Relaxed surfaces of TlCdAgTe2 (Pnma)

Miller indices refer to the conventional cell with roughly a = 10.9 Å, b = 4.6 Å, c = 12.0 Å. A slab's termination, or an adsorbate's site, needn't be the most stable one. Unless it was free, the lattice is the bulk crystal's, which may come from another functional.

A (201) slab (12 Ag, 12 Cd, 24 Te and 12 Tl atoms), relaxed in r2SCAN+rVV10 with the first 24 atoms held:
60
Lattice="4.6691 0 0 0 26.2432 0 0 0 28.4917" pbc="T T F"
Te 1.167 1.151 11.567
Ag 1.167 4.053 11.556
Te 1.167 23.117 12.062
Tl 1.167 7.871 12.335
Te 1.167 12.694 12.267
Cd 1.167 15.478 12.37
Ag 3.502 11.193 12.863
Tl 1.167 19.718 12.901
Te 3.502 16.964 12.98
Cd 3.502 22.572 13.574
Cd 1.167 25.602 13.699
Te 1.167 4.967 14.292
Tl 3.502 2.213 14.372
Ag 1.167 10.738 14.41
Cd 3.502 6.453 14.903
Tl 3.502 14.06 14.937
Te 3.502 9.237 15.006
Te 3.502 25.057 15.21
Ag 3.502 17.878 15.717
Te 3.502 20.78 15.706
Te 1.167 16.428 16.429
Ag 1.167 19.33 16.419
Te 1.167 12.152 16.925
Cd 1.167 4.512 17.232
Te 1.167 7.322 6.782
Te 1.167 23.591 7.238
Te 3.502 1.567 7.824
Tl 1.167 19.134 7.862
Cd 1.167 0.014 7.975
Cd 3.502 6.76 8.284
Ag 3.502 22.675 8.295
Tl 1.167 4.004 8.418
Cd 1.167 9.19 8.834
Te 1.167 16.015 9.248
Ag 1.167 21.845 9.576
Tl 3.502 13.245 9.936
Te 3.502 20.213 10.034
Te 3.502 9.889 10.135
Cd 3.502 17.355 10.114
Tl 3.502 25.176 10.376
Ag 3.502 2.575 10.532
Te 3.502 5.488 10.752
Te 1.167 1.743 16.951
Tl 1.167 23.072 17.047
Ag 3.502 0.438 17.739
Te 3.502 5.999 17.77
Tl 1.167 8.826 17.849
Cd 1.167 14.59 18.628
Cd 3.502 11.852 18.672
Ag 1.167 25.619 18.825
Tl 3.502 17.534 18.914
Te 1.167 20.248 19.232
Cd 3.502 21.794 19.277
Te 3.502 24.531 19.79
Te 3.502 14.369 20.172
Tl 3.502 3.621 20.254
Ag 3.502 6.79 20.614
Te 3.502 9.789 20.551
Ag 1.167 8.302 20.811
Te 1.167 5.565 21.556

A (101) slab (8 Ag, 8 Cd, 16 Te and 8 Tl atoms), relaxed in r2SCAN+rVV10 with the first 19 atoms held:
40
Lattice="4.6691 0 0 0 16.0329 0 0 0 30.8997" pbc="T T F"
Te 3.502 7.742 12.385
Te 1.167 3.458 13
Cd 3.502 5.059 13.131
Te 1.167 11.102 13.329
Tl 3.502 0.857 13.911
Cd 1.167 13.966 14.135
Cd 3.502 11.041 14.935
Tl 1.167 8.117 15.159
Te 3.502 13.905 15.741
Cd 1.167 3.915 15.939
Te 3.502 5.517 16.07
Te 1.167 1.232 16.685
Te 3.502 9.98 17.51
Ag 3.502 16.015 17.708
Tl 1.167 12.689 18.213
Ag 3.502 7.218 18.4
Ag 1.167 8.815 18.629
Tl 3.502 3.343 18.816
Ag 1.167 0.018 19.321
Tl 1.167 1.138 7.616
Te 3.502 14.443 7.917
Cd 1.167 13.01 8.503
Te 1.167 10.238 8.722
Te 3.502 2.898 9.341
Ag 3.502 9.571 9.971
Ag 3.502 0.159 10.191
Tl 1.167 5.338 10.234
Ag 1.167 1.817 10.686
Tl 3.502 12.565 11.045
Ag 1.167 8.931 11.366
Te 1.167 15.089 11.56
Te 1.167 5.986 19.478
Te 3.502 14.661 20.237
Cd 3.502 11.877 20.454
Te 1.167 10.464 21.129
Te 1.167 2.022 21.425
Tl 3.502 7.993 21.415
Cd 1.167 5.161 22.16
Cd 3.502 2.844 22.639
Te 3.502 5.363 23.806

A (302) slab (16 Ag, 16 Cd, 32 Te and 16 Tl atoms), relaxed in r2SCAN+rVV10 with the first 35 atoms held:
80
Lattice="4.6691 0 0 0 41.8047 0 0 0 28.3168" pbc="T T F"
Te 3.502 24.504 11.96
Te 1.167 37.951 12.111
Ag 1.167 10.19 12.83
Te 3.502 20.314 12.949
Tl 3.502 13.55 12.967
Ag 3.502 17.433 13.297
Cd 1.167 30.399 13.305
Tl 1.167 34.672 13.339
Te 1.167 4.444 13.384
Cd 1.167 40.609 13.447
Te 1.167 27.623 13.526
Te 3.502 8.768 13.597
Te 3.502 31.946 13.739
Cd 3.502 37.586 13.676
Tl 3.502 1.718 13.784
Cd 3.502 5.991 13.818
Ag 1.167 18.957 13.826
Te 1.167 16.076 14.174
Tl 1.167 22.84 14.156
Ag 3.502 26.201 14.293
Te 3.502 40.244 15.012
Te 1.167 11.886 15.163
Ag 1.167 25.929 15.883
Tl 3.502 29.29 16.02
Te 3.502 36.054 16.002
Ag 3.502 33.173 16.35
Cd 1.167 4.334 16.357
Tl 1.167 8.607 16.391
Te 1.167 20.184 16.437
Cd 1.167 14.544 16.5
Te 1.167 1.558 16.579
Te 3.502 24.507 16.649
Cd 3.502 11.521 16.728
Te 3.502 5.881 16.791
Tl 3.502 17.458 16.836
Te 1.167 37.909 7.255
Te 3.502 0.399 7.432
Cd 1.167 40.677 7.593
Tl 1.167 3.247 7.665
Tl 1.167 33.568 8.417
Ag 3.502 37.215 8.444
Te 1.167 21.701 8.795
Te 3.502 4.572 9.666
Ag 1.167 36.441 9.763
Ag 3.502 1.752 9.981
Tl 3.502 39.968 10.144
Te 1.167 30.566 10.187
Cd 3.502 21.203 10.32
Te 1.167 11.809 10.354
Te 3.502 16.124 10.453
Te 3.502 34.857 10.454
Cd 1.167 14.559 10.637
Cd 1.167 23.731 10.675
Ag 1.167 3.29 10.81
Tl 1.167 18.481 10.792
Cd 3.502 32.032 10.821
Te 1.167 0.382 11.121
Tl 1.167 6.928 11.167
Tl 3.502 27.808 11.15
Ag 3.502 10.804 11.447
Cd 3.502 21.728 16.376
Tl 1.167 38.586 17.021
Ag 1.167 34.734 17.128
Te 1.167 31.787 17.18
Ag 3.502 0.295 17.366
Te 3.502 14.409 18.04
Te 1.167 27.585 18.309
Ag 1.167 41.241 18.633
Te 3.502 10.003 19.045
Cd 3.502 37.469 19.34
Ag 1.167 8.556 19.423
Tl 3.502 3.858 19.516
Ag 3.502 7.047 19.518
Tl 3.502 33.445 19.474
Cd 3.502 28.161 19.664
Cd 1.167 30.524 19.683
Te 1.167 35.941 19.728
Te 3.502 40.21 19.667
Te 1.167 5.964 20.601
Te 3.502 30.386 21.325

A (010) slab (12 Ag, 12 Cd, 24 Te and 12 Tl atoms), relaxed in r2SCAN+rVV10 with the first 20 atoms held:
60
Lattice="10.6381 0 0 0 11.9952 0 0 0 26.0728" pbc="T T F"
Cd 4.648 1.359 11.869
Te 0.551 2.136 11.869
Te 5.87 3.862 11.869
Cd 9.967 4.638 11.869
Te 1.832 6.246 11.869
Ag 4.704 6.519 11.869
Tl 7.763 8.299 11.869
Tl 2.444 9.694 11.869
Ag 10.023 11.474 11.869
Te 7.151 11.747 11.869
Te 3.487 0.248 14.204
Ag 0.615 0.522 14.204
Tl 8.194 2.302 14.204
Tl 2.875 3.696 14.204
Ag 5.934 5.476 14.204
Te 8.806 5.749 14.204
Cd 0.671 7.357 14.204
Te 4.768 8.133 14.204
Te 10.087 9.859 14.204
Cd 5.99 10.636 14.204
Te 1.423 6.673 6.904
Te 6.742 11.32 6.904
Te 0.617 1.998 6.969
Te 5.936 4 6.969
Ag 9.056 0.543 7.389
Ag 3.737 5.455 7.389
Cd 5.138 1.505 7.606
Cd 10.457 4.493 7.606
Tl 7.704 8.21 7.581
Tl 2.385 9.783 7.581
Ag 0.459 0.678 9.44
Ag 5.778 5.319 9.44
Cd 0.637 7.344 9.548
Te 4.835 8.062 9.455
Te 10.155 9.931 9.455
Cd 5.956 10.649 9.548
Te 3.456 0.342 9.552
Tl 8.024 2.382 9.625
Tl 2.705 3.615 9.625
Te 8.775 5.655 9.552
Tl 7.933 8.38 16.448
Tl 2.614 9.613 16.448
Cd 4.682 1.346 16.524
Cd 10.001 4.652 16.524
Te 1.863 6.34 16.521
Te 7.182 11.653 16.521
Te 0.484 2.064 16.618
Te 5.803 3.933 16.618
Ag 4.86 6.676 16.633
Ag 10.179 11.317 16.633
Tl 8.253 2.212 18.492
Tl 2.934 3.785 18.492
Cd 0.181 7.503 18.467
Cd 5.5 10.49 18.467
Ag 6.901 6.541 18.684
Ag 1.582 11.452 18.684
Te 4.702 7.995 19.104
Te 10.021 9.998 19.104
Te 3.896 0.676 19.169
Te 9.215 5.322 19.169
